Relaxed point defects in BaAl4 (I4/mmm)

Each is one defect in a periodic cell, named by the atoms that it adds and removes. Nearby atoms may have rearranged, and its site needn't be the most stable one. Unless it was free, the lattice is the bulk crystal's, which may come from another functional.

One Ba vacancy (Al40Ba9), relaxed in PBEsol:
49
Lattice="-4.5186 -9.0372 0 -9.0372 4.5186 0 0 9.0372 -11.229" pbc="T T T"
Ba -9.034 4.504 -11.22
Al -6.733 2.209 -9.916
Al -11.344 6.744 -9.91
Al -6.773 6.781 -9.891
Al -2.211 6.82 -9.918
Al -6.818 11.345 -9.912
Al -4.518 -2.222 -8.417
Al -6.75 -0.007 -8.42
Al -9.034 2.249 -8.447
Al -4.52 2.227 -8.417
Al -11.345 4.522 -8.425
Al -6.773 4.489 -8.438
Al -2.259 4.525 -8.442
Al -9.06 6.795 -8.435
Al -4.486 6.774 -8.432
Al -6.774 9.062 -8.434
Al -9.052 4.517 -6.978
Al -9.026 -0.008 -6.945
Al -4.529 0 -6.893
Al -4.513 4.506 -6.947
Al -9.038 9.057 -6.946
Ba -6.778 -2.261 -5.592
Ba -11.293 2.258 -5.615
Ba -6.778 2.259 -5.615
Ba -2.263 2.261 -5.614
Ba -6.778 6.78 -5.637
Al -4.518 -4.538 -4.283
Al -9.042 0.013 -4.282
Al -4.504 0.002 -4.251
Al -9.027 4.519 -4.336
Al -4.53 4.526 -4.284
Al -6.782 -4.543 -2.795
Al -9.069 -2.255 -2.797
Al -4.496 -2.276 -2.794
Al -11.297 -0.006 -2.787
Al -6.783 0.03 -2.791
Al -2.211 -0.003 -2.804
Al -9.036 2.292 -2.813
Al -4.522 2.27 -2.782
Al -6.806 4.526 -2.809
Al -9.037 6.741 -2.812
Al -6.738 -6.826 -1.317
Al -11.345 -2.301 -1.311
Al -6.782 -2.262 -1.338
Al -2.212 -2.225 -1.319
Al -6.822 2.31 -1.313
Ba -4.505 -4.514 0
Ba -9.051 -0.005 0
Ba -4.522 0.014 -0.009

One Al vacancy (Al39Ba10), relaxed in PBEsol:
49
Lattice="-4.5186 -9.0372 0 -9.0372 4.5186 0 0 9.0372 -11.229" pbc="T T T"
Al -6.747 2.235 -9.871
Al -11.317 6.749 -9.865
Al -6.774 6.778 -9.896
Al -2.222 6.801 -9.865
Al -6.805 11.325 -9.87
Al -6.638 0 -8.36
Al -9.034 2.262 -8.431
Al -6.815 4.519 -8.419
Al -2.265 4.514 -8.425
Al -9.033 6.813 -8.416
Al -4.514 6.752 -8.422
Al -6.753 9.037 -8.428
Al -4.509 -2.083 -8.335
Al -4.514 2.093 -8.34
Al -11.466 4.519 -8.339
Al -8.958 -0.015 -6.971
Al -4.537 4.424 -6.97
Al -9.128 4.537 -6.967
Al -9.023 9.135 -6.971
Ba -6.787 -2.273 -5.614
Ba -11.28 2.256 -5.608
Ba -6.79 2.262 -5.61
Ba -2.249 2.276 -5.603
Ba -6.778 6.778 -5.632
Al -4.519 0.003 -4.388
Al -4.506 -4.487 -4.282
Al -9.015 -0.007 -4.279
Al -9.054 4.528 -4.284
Al -4.518 4.496 -4.282
Al -4.518 -6.764 -2.812
Al -6.768 -4.522 -2.804
Al -9.05 -2.273 -2.809
Al -4.517 -2.211 -2.806
Al -11.286 -0.005 -2.801
Al -6.731 0.004 -2.805
Al -2.301 -0.004 -2.81
Al -4.524 2.211 -2.804
Al -9.039 2.26 -2.81
Al -6.779 4.521 -2.81
Al -6.774 -6.782 -1.326
Al -11.303 -2.269 -1.318
Al -6.785 -2.262 -1.332
Al -2.253 -2.259 -1.317
Al -6.787 2.263 -1.321
Ba -9.036 -4.526 -0.003
Ba -4.512 -4.513 -0.001
Ba -9.035 -0.005 -0.002
Ba -4.521 -0.001 -0.024
Ba -0.006 0.003 -0.017
